Relaxed structures: BaGa on amorphous HfO2

The learned potential PET-MAD made the oxide and the electrode by melting and quenching. DFT then relaxed the atoms toward forces of 0.1 eV/Å.

A periodic stack of oxide and electrode (Ba15Ga14Hf42O84), relaxed in r2SCAN:
155
Lattice="10.5 0 0 0 10.5 0 0 0 25.3546" pbc="T T T"
Hf 0.447 4.103 0.139
O 4.396 9.423 0.111
Hf 0.891 0.432 0.162
O 5.059 3.784 0.201
O 8.241 0.494 0.334
O 0.092 9.043 0.256
O 6.336 5.889 0.373
O 8.864 7.257 0.424
O 6.88 8.977 0.365
Hf 4.24 5.739 0.688
O 2.661 7.411 0.729
Hf 7.33 4.131 0.923
Hf 0.497 7.184 1.021
Hf 3.43 2.822 1.292
O 5.116 1.221 1.351
Hf 7.153 7.355 1.508
O 9.209 3.345 1.597
O 2.103 10.078 1.738
O 1.451 3.018 1.774
O 0.424 5.384 1.856
Hf 3.718 8.929 1.967
O 10.425 0.596 2.057
Hf 8.651 1.462 2.189
O 5.076 7.265 2.227
O 3.864 4.653 2.326
O 6.862 2.813 2.505
O 7.435 5.484 2.598
O 10.392 8.002 2.963
O 7.375 0.307 3.336
O 3.773 2.318 3.286
Hf 5.58 1.346 3.418
Hf 0.436 3.878 3.385
Hf 0.781 9.807 3.404
O 4.577 9.999 3.4
O 7.564 7.988 3.46
O 2.56 8.209 3.615
O 9.094 2.486 3.904
O 9.539 5.03 4.235
Hf 5.931 6.663 4.212
Hf 7.592 4.048 4.321
Hf 4.082 4.163 4.317
O 1.997 4.898 4.283
Hf 9.233 7.005 4.468
O 9.78 10.37 4.626
O 2.123 0.021 4.852
O 0.849 2.525 4.917
O 5.819 2.942 4.955
Hf 2.303 6.833 5.006
O 4.201 6.068 5.107
Hf 7.478 9.663 5.127
O 7.428 5.895 5.294
O 5.71 0.474 5.426
Hf 4.004 9.596 5.393
O 5.743 8.409 5.461
O 0.427 7.053 5.581
Hf 9.474 1.705 5.769
O 8.589 8.208 5.945
Hf 2.055 1.576 6.134
O 3.489 3.071 6.195
O 8.341 3.304 6.177
O 2.966 8.186 6.385
O 8.118 0.427 6.603
Hf 5.159 2.062 6.748
O 3.718 0.511 6.914
O 0.434 1.213 7.2
Ba 0.24 8.88 7.373
Ba 8.099 5.333 7.801
Ba 5.212 8.559 8.823
Ba 8.366 0.941 9.248
Ga 5.76 3.168 9.239
Ba 2.511 4.374 9.657
Ga 8.753 8.113 10.036
Ga 5.567 5.452 10.395
Ga 0.531 6.957 10.377
Ga 3.587 7.162 11.248
Ga 6.944 7.25 11.633
Ba 8.877 4.538 11.8
Ga 5.216 9.23 12.091
Ba 4.97 2.257 12.519
Ga 9.52 7.83 12.547
Ba 1.81 9.677 12.539
Ga 1.513 6.282 12.82
Ga 1.528 3.835 13.38
Ba 8.394 0.035 14.282
Ba 5.101 6.363 14.275
Ga 5.108 9.626 14.567
Ga 1.252 1.718 14.783
Ga 9.719 3.254 14.786
Ga 7.326 3.592 15.042
Ba 10.207 6.455 15.941
Ba 3.846 3.377 16.727
Ba 2.766 9.823 16.926
Ba 6.583 8.908 17.851
Ba 9.362 2.393 18.036
O 1.315 7.991 18.115
O 0.866 0.339 18.596
O 3.149 5.117 18.595
O 10.359 5.766 18.665
O 3.516 2.044 18.946
Hf 10.459 9.118 19.099
O 4.67 10.167 19.134
Hf 1.719 6.396 19.39
O 5.8 3.681 19.595
Hf 4.808 5.511 19.586
O 8.483 8.292 19.598
O 0.714 2.836 19.691
O 3.558 7.397 19.833
O 7.085 0.611 19.945
Hf 1.958 1.306 19.983
Hf 5.251 1.63 20.014
Hf 9.039 6.337 20.036
O 0.309 7.543 20.57
O 6.893 5.979 20.654
Hf 4.035 9.127 20.686
O 2.015 9.678 20.753
O 6.151 8.504 20.959
O 9.811 10.01 20.976
O 1.629 5.148 21.122
Hf 7.765 9.727 21.125
Hf 7.366 4.009 21.152
O 3.879 0.859 21.327
Hf 0.198 3.642 21.458
O 4.359 5.625 21.583
O 6.138 2.461 21.761
O 1.398 1.867 21.918
O 9.298 5.42 21.858
O 8.891 2.772 22.163
Hf 0.662 9.052 22.271
Hf 5.822 6.879 22.384
O 4.503 8.568 22.652
O 1.936 7.404 22.903
O 3.597 3.416 23.013
O 6.715 4.841 22.999
Hf 2.552 5.294 22.967
Hf 2.969 1.456 23.147
O 9.682 8.009 23.121
O 7.62 10.391 23.15
O 0.915 4.086 23.357
O 7.369 7.446 23.51
Hf 5.54 3.232 23.561
O 10.115 0.012 23.717
Hf 8.933 6.113 23.725
O 2.111 10.005 23.671
O 4.91 1.215 23.814
Hf 8.803 1.635 23.808
O 4.218 6.412 24.038
Hf 3.254 8.316 24.141
Hf 8.704 9.084 24.592
O 7.077 2.414 24.73
O 0.327 6.112 24.699
O 8.813 4.479 24.859
O 10.381 2.141 24.952
O 2.555 1.637 25.15
Hf 6.027 0.33 25.214
O 2.597 4.621 25.306

A periodic stack of oxide and electrode (Ba15Ga14Hf42O84), relaxed in r2SCAN:
155
Lattice="10.5 0 0 0 10.5 0 0 0 26.1238" pbc="T T T"
Hf 0.639 1.292 0.148
Hf 5.485 5.976 0.105
Hf 3.73 8.595 0.079
O 2.4 0.188 0.192
Hf 8.851 9.096 0.202
Hf 6.234 1.417 0.437
O 10.317 7.788 0.642
O 1.686 5.224 1.124
O 4.879 10.116 1.096
O 7.077 5.243 1.173
O 2.217 2.641 1.31
O 7.49 10.454 1.329
O 2.277 7.807 1.379
O 7.701 7.887 1.395
O 7.66 2.567 1.475
O 4.368 4.736 1.455
O 9.567 4.835 1.621
O 4.957 7.497 1.575
O 10.171 10.152 1.573
O 10.325 2.187 1.784
Hf 3.358 1.045 2.014
O 5.211 1.871 2.279
Hf 0.766 3.914 2.373
Hf 3.35 6.245 2.44
Hf 0.713 8.576 2.528
Hf 6.307 9.06 2.502
Hf 8.748 1.128 2.584
Hf 8.216 6.218 2.578
O 2.145 10.145 2.917
Hf 6.401 3.172 3.357
O 9.924 7.053 3.428
O 2.251 4.772 3.543
O 2.574 1.957 3.811
O 7.214 7.594 3.844
O 4.879 9.476 3.845
O 7.83 10.037 3.783
O 7.245 5.005 3.915
O 4.525 6.629 4.043
O 2.05 7.468 3.953
O 10.351 4.293 4.171
O 0.035 9.499 4.221
O 9.778 1.472 4.447
Hf 1.291 0.535 4.642
O 4.803 3.625 4.6
Hf 3.65 8.438 4.929
Hf 0.78 6.023 5.092
Hf 8.883 8.478 5.074
Hf 2.924 3.513 5.234
Hf 6.193 6.399 5.336
Hf 7.654 0.987 5.35
Hf 9.935 3.184 5.797
O 2.519 9.961 5.811
O 1.232 2.22 6.063
O 2.386 5.31 6.059
O 10.441 7.53 6.058
O 7.704 7.315 6.339
O 4.854 7.718 6.342
O 8.122 2.668 6.448
Hf 5.841 3.007 6.357
O 8.542 9.937 6.367
O 6.012 0.964 6.535
O 10.278 4.908 6.65
O 6.052 4.984 6.708
O 3.831 2.95 6.955
Ba 6.444 9.22 7.864
Ba 2.789 0.875 8.066
Ba 3.966 5.636 8.22
Ba 9.509 6.708 8.244
Ga 4.161 8.751 10.269
Ga 6.355 7.241 10.471
Ga 2.777 6.745 11.195
Ba 8.281 4.786 11.378
Ga 5.045 5.175 11.411
Ba 5.406 1.26 11.522
Ga 0.466 7.06 12.247
Ga 2.372 9.044 12.361
Ga 2.396 1.021 13.047
Ba 2.373 4.215 13.249
Ba 9.669 10.131 13.411
Ba 5.489 7.821 13.582
Ga 7.64 2.459 13.805
Ga 5.811 4.295 13.78
Ga 4.576 2.121 14.584
Ga 6.552 0.492 15.122
Ba 9.094 5.288 15.084
Ga 1.057 1.982 15.173
Ga 8.858 1.993 15.998
Ba 3.29 10.061 16.085
Ga 0.086 0.104 16.764
Ba 5.953 3.336 17.324
Ba 2.356 6.468 17.828
Ba 7.675 9.481 17.883
Ba 0.697 2.97 18.357
O 2.818 8.889 18.485
Hf 0.895 9.512 19.192
O 0.503 7.543 19.318
O 6.987 5.512 19.794
O 6.194 2.816 19.918
O 3.254 2.836 20.014
O 1.479 5.108 20.037
O 4.075 6.53 19.996
Hf 4.132 8.743 20.006
O 9.217 2.896 20.079
O 6.275 8.331 20.116
O 0.924 1.043 20.222
O 9.6 9.623 20.207
O 4.325 0.338 20.324
O 7.56 0.489 20.287
Hf 7.637 3.872 20.681
O 2.314 9.465 20.916
Hf 9.5 1.092 20.965
Hf 3.07 4.44 21.041
Hf 0.342 6.507 21.028
Hf 5.825 6.48 21.107
Hf 2.669 1.215 21.227
Hf 5.902 1.257 21.197
Hf 7.872 9.07 21.297
O 9.202 7.497 21.8
O 4.836 4.829 22.072
O 4.35 8.13 22.075
O 1.985 3.284 22.26
O 7.344 5.112 22.332
O 1.669 7.112 22.253
O 6.25 10.09 22.295
O 7.121 2.522 22.422
O 10.046 5.12 22.431
O 6.847 7.554 22.633
O 8.766 10.48 22.597
O 4.365 1.823 22.7
O 9.926 2.202 22.715
Hf 2.673 8.721 22.878
O 2.134 0.277 23.028
Hf 8.54 6.433 23.457
Hf 0.515 3.746 23.613
Hf 6.096 4.011 23.569
Hf 8.539 1.409 24.023
Hf 6.211 9.013 23.961
Hf 3.41 1.125 24.377
O 4.202 9.753 24.375
O 8.202 8.19 24.631
O 1.816 4.967 24.659
O 7.142 5.378 24.78
O 2.178 8.086 24.806
O 6.946 0.179 24.948
O 1.836 2.382 24.869
O 4.693 4.586 24.904
O 9.749 5.614 25.016
O 7.127 2.78 25.068
O 9.717 0.255 25.244
O 9.802 2.865 25.223
O 5.284 7.667 25.158
O 4.426 2.122 25.844
Hf 1.226 6.601 25.792
Hf 3.08 4.037 26.043
Hf 8.456 4.262 26.107
